Relaxed crystal structures

Mo2C (Pbcn), relaxed in r2SCAN+rVV10:
{"group": "Pbcn", "cell": {"a": 4.713, "b": 6.042, "c": 5.201}, "sites": [["Mo", "8d", 0.2451, 0.1222, 0.0797], ["C", "4c", 0, 0.3779, 0.25]]}

LuNiBC (P4/nmm), relaxed in r2SCAN+rVV10:
{"group": "P4/nmm", "origin": 2, "cell": {"a": 3.466, "c": 7.497}, "sites": [["Lu", "2c", 0.25, 0.25, 0.339], ["Ni", "2a", 0.75, 0.25, 0], ["B", "2c", 0.25, 0.25, 0.8494], ["C", "2c", 0.25, 0.25, 0.6505]]}

ThBC (P4122), relaxed in r2SCAN+rVV10:
{"group": "P4_122", "cell": {"a": 3.779, "c": 25.303}, "sites": [["Th", "8d", 0.189, 0.3058, 0.0705], ["B", "8d", 0.1975, 0.3476, 0.2271], ["C", "8d", 0.1867, 0.3045, 0.1683]]}
